Relaxed surfaces of Ta2Al2GeSi (Amm2)

Miller indices refer to the conventional cell with roughly a = 3.6 Å, b = 3.7 Å, c = 13.8 Å. A slab's termination, or an adsorbate's site, needn't be the most stable one. Unless it was free, the lattice is the bulk crystal's, which may come from another functional.

A (001) slab (4 Al, 2 Ge, 2 Si and 4 Ta atoms), relaxed in r2SCAN with the first 4 atoms held:
12
Lattice="3.6761 0 0 0 3.7112 0 0 0 26.8503" pbc="T T F"
Ta 1.838 0 12.084
Ge 0 1.856 12.493
Si 1.838 1.856 14.357
Ta 0 0 14.729
Si 1.838 0 7.53
Ta 0 1.856 7.832
Al 0 0 9.915
Al 1.838 1.856 9.927
Al 1.838 0 16.88
Al 0 1.856 16.869
Ta 1.838 1.856 18.973
Ge 0 0 19.446

A (113) slab (10 Al, 5 Ge, 5 Si and 10 Ta atoms), relaxed in r2SCAN with the first 6 atoms held:
30
Lattice="5.2236 0 0 1.2687 7.9407 0 0 0 24.2033" pbc="T T F"
Ta 5.298 0.99 12.008
Si 3.98 3.611 11.993
Al 2.661 6.432 12.092
Al 5.273 6.414 12.082
Ge 2.686 1.346 12.21
Ta 1.368 3.935 12.177
Ge 2.701 3.978 7.295
Al 1.335 1.102 7.367
Al 3.973 1.054 7.421
Si 3.974 6.335 7.399
Ta 5.269 3.768 7.695
Ta 1.333 6.377 7.786
Ta 2.639 2.322 9.705
Si 1.363 4.837 9.763
Al 2.635 7.745 9.773
Al 5.243 7.728 9.788
Ge 5.255 2.537 9.914
Ta 3.94 5.176 9.881
Si 1.419 2.443 14.283
Ta 4.007 7.678 14.342
Ge 0.102 0.049 14.396
Ta 4.04 2.631 14.44
Al 2.707 5.128 14.42
Al 5.312 5.12 14.43
Ta 1.434 1.214 16.451
Ta 1.386 6.5 16.453
Si 4 0.982 16.707
Al 2.72 3.809 16.765
Al 5.361 3.783 16.798
Ge 3.988 6.574 16.987

A (111) slab (10 Al, 5 Ge, 5 Si and 10 Ta atoms), relaxed in r2SCAN with the first 10 atoms held:
30
Lattice="5.2236 0 0 -1.3183 7.0294 0 0 0 26.9129" pbc="T T F"
Al 1.368 2.157 11.76
Al 3.98 2.177 11.764
Si 3.98 6.505 12.582
Ta 1.368 6.871 12.652
Ta 0.074 4.03 13.443
Ge 2.686 4.431 13.519
Al 1.393 1.692 14.33
Al 4.005 1.672 14.327
Si 1.393 6.02 15.149
Ta 4.005 6.386 15.218
Si 0.167 0.518 7.424
Ta 2.738 0.538 7.774
Ge 2.787 5.203 8.081
Ta 0.125 5.195 8.526
Al 1.389 2.648 8.916
Al 4.001 2.705 8.959
Ta 0.045 0.23 10.114
Si 1.379 6.911 10.127
Ta 2.667 4.562 10.891
Ge 0.051 4.795 10.994
Ta 2.689 3.576 16.015
Ge 0.061 4.015 16.067
Al 1.39 1.213 16.88
Al 3.998 1.227 16.875
Ta 1.445 5.885 17.746
Si 4.059 5.582 18.063
Ta 0.112 3.112 18.44
Ge 2.71 3.453 18.842
Al 4.098 0.741 19.412
Al 1.468 0.767 19.41

A (110) slab (16 Al, 8 Ge, 8 Si and 16 Ta atoms), relaxed in r2SCAN:
48
Lattice="5.2236 0 0 0 13.8141 0 0 0 24.041" pbc="T T F"
Ge 1.296 0.939 7.27
Si 3.889 5.888 7.414
Al 1.318 10.433 7.527
Al 3.915 10.435 7.493
Ta 3.933 1.05 7.721
Ta 1.323 5.814 7.759
Ge 5.137 8.052 8.289
Al 0.022 3.433 8.433
Al 2.634 3.456 8.425
Si 2.523 12.767 8.547
Ta 2.548 8.182 8.765
Ta 5.153 12.536 8.838
Ta 1.315 1.237 10.085
Ta 3.908 5.629 10.116
Al 3.807 10.349 10.12
Al 1.193 10.365 10.136
Ge 3.91 0.948 10.198
Si 1.269 5.994 10.181
Al 2.596 3.435 11.223
Al 5.217 3.471 11.227
Ge 2.56 7.873 11.345
Ta 5.153 8.177 11.292
Ta 2.54 12.49 11.349
Si 5.178 12.836 11.372
Ge 1.295 0.966 12.696
Ta 3.926 1.27 12.749
Ta 1.316 5.583 12.692
Si 3.901 5.929 12.669
Al 1.26 10.342 12.818
Al 3.863 10.378 12.814
Ge 5.169 7.855 13.843
Al 0.049 3.442 13.921
Al 2.663 3.458 13.905
Ta 5.172 12.536 13.924
Si 2.587 12.901 13.86
Ta 2.541 8.144 13.956
Ta 3.926 5.629 15.203
Ta 1.308 1.275 15.276
Si 1.332 5.86 15.494
Al 3.833 10.34 15.608
Al 1.222 10.363 15.616
Ge 3.942 1.145 15.752
Ta 5.147 7.957 16.32
Ta 2.533 12.721 16.282
Al 2.538 3.526 16.514
Al 5.164 3.528 16.548
Si 5.191 12.795 16.627
Ge 2.56 7.846 16.771
